Relaxed surfaces of Cs2SbOF5 (Cm)

Miller indices refer to the conventional cell with roughly a = 10.9 Å, b = 6.3 Å, c = 5.0 Å, beta = 90.3°. A slab's termination, or an adsorbate's site, needn't be the most stable one. Unless it was free, the lattice is the bulk crystal's, which may come from another functional.

A (001) slab (6 Cs, 15 F, 3 O and 3 Sb atoms), relaxed in r2SCAN+rVV10 with the first 9 atoms held:
27
Lattice="6.2176 0 0 -3.1088 5.4781 0 0 0 29.2443" pbc="T T F"
Cs 0 3.442 13.115
F 1.42 0.534 13.488
F 4.798 0.534 13.488
F 3.109 3.827 13.637
Sb 3.109 5.452 14.711
O 0 1.55 15.651
F -1.729 4.49 15.699
F 1.729 4.49 15.699
Cs 3.109 1.687 16.129
Cs 0 3.53 8.319
F 1.379 0.587 8.468
F 4.838 0.587 8.468
F 3.109 3.875 8.727
Sb 0 0.053 9.742
O 0 1.643 10.661
F -1.711 4.603 10.743
F 1.711 4.603 10.743
Cs 3.109 1.782 11.24
Cs 0 3.345 18.117
F 1.42 0.441 18.387
F 4.798 0.441 18.387
F 3.109 3.73 18.536
Sb 3.109 5.354 19.621
O 0 1.436 20.58
F -1.735 4.393 20.61
F 1.735 4.393 20.61
Cs 3.109 1.629 21.023

A (010) slab (8 Cs, 20 F, 4 O and 4 Sb atoms), relaxed in r2SCAN+rVV10 with the first 14 atoms held:
36
Lattice="4.926 0 0 0.2079 10.9543 0 0 0 28.5466" pbc="T T F"
Cs 3.476 1.877 12.719
O 1.121 3.72 12.719
Sb 0.212 5.314 12.719
F 4.095 6.96 12.719
Cs 1.701 9.051 12.719
F 3.905 4.777 14.139
F 1.218 6.258 14.099
F 1.114 0.781 14.448
F 4.008 10.254 14.408
F 3.991 1.482 15.828
Cs 1.597 3.574 15.828
Cs 3.58 7.355 15.828
O 1.225 9.198 15.828
Sb 0.316 10.792 15.828
F 3.922 10.316 8.335
F 1.147 0.821 8.359
Cs 3.484 7.588 9.597
Sb 0.306 10.805 9.637
F 4.054 1.563 9.746
Cs 1.652 3.368 9.738
O 1.133 9.159 9.725
F 1.131 0.734 11.07
F 3.994 10.301 11.097
F 3.921 4.786 11.265
F 1.22 6.234 11.318
F 1.116 0.757 17.229
F 4.025 10.264 17.282
F 3.89 4.824 17.45
F 1.235 6.211 17.476
O 1.029 3.681 18.822
F 4.158 7.04 18.801
Cs 1.755 8.845 18.809
Sb 0.202 5.328 18.91
Cs 3.38 2.111 18.95
F 3.818 4.838 20.211
F 1.251 6.298 20.187

A (20-1) slab (6 Cs, 15 F, 3 O and 3 Sb atoms), relaxed in r2SCAN+rVV10 with the first 9 atoms held:
27
Lattice="6.2176 0 0 -3.1088 7.2974 0 0 0 26.4338" pbc="T T F"
F -1.42 6.292 11.887
F 1.42 6.292 11.887
O 3.109 1.204 12.797
Cs 0 1.628 13.058
Sb 0 6.703 13.168
Cs 3.109 4.143 13.347
F 0 4.78 13.473
F -1.38 6.66 14.547
F 1.38 6.66 14.547
F 1.418 3.001 8.241
F 4.799 3.001 8.241
O 0 5.269 9.2
Cs 3.109 5.584 9.313
Sb 0 3.453 9.475
Cs 3.109 0.934 9.683
F 0 1.508 9.812
F -1.377 3.391 10.878
F 1.377 3.391 10.878
F 1.706 2.35 15.565
F 4.512 2.35 15.565
O 3.109 4.484 16.694
Cs 0 4.806 16.713
Sb 3.109 2.651 16.911
Cs 0 0.154 16.983
F 3.109 0.709 17.031
F 1.692 2.53 18.218
F 4.526 2.53 18.218

A (110) slab (6 Cs, 15 F, 3 O and 3 Sb atoms), relaxed in r2SCAN+rVV10 with the first 9 atoms held:
27
Lattice="4.926 0 0 0.1039 6.2979 0 0 0 30.736" pbc="T T F"
Cs 3.476 0.098 13.597
F 3.905 3.321 13.794
O 1.121 1.701 14.507
F 1.218 4.589 14.56
Sb 0.212 3.087 15.294
F 4.095 4.518 16.106
F 3.905 1.919 16.264
F 1.218 3.227 16.96
Cs 1.597 0.039 17.139
Cs 3.422 3.238 8.275
F 3.779 0.138 8.433
O 1.076 4.722 9.135
F 1.137 1.381 9.172
Sb 0.225 6.176 9.869
F 4.034 1.324 10.728
F 3.898 5.033 10.872
F 1.234 6.294 11.547
Cs 1.584 3.114 11.719
Cs 3.597 3.332 18.941
F 3.872 0.234 19.263
F 1.199 1.508 19.97
O 1.2 4.924 19.981
Sb 0.187 0.026 20.758
F 4.099 1.498 21.53
F 4.009 5.149 21.745
F 1.228 0.201 22.387
Cs 1.751 3.266 22.374
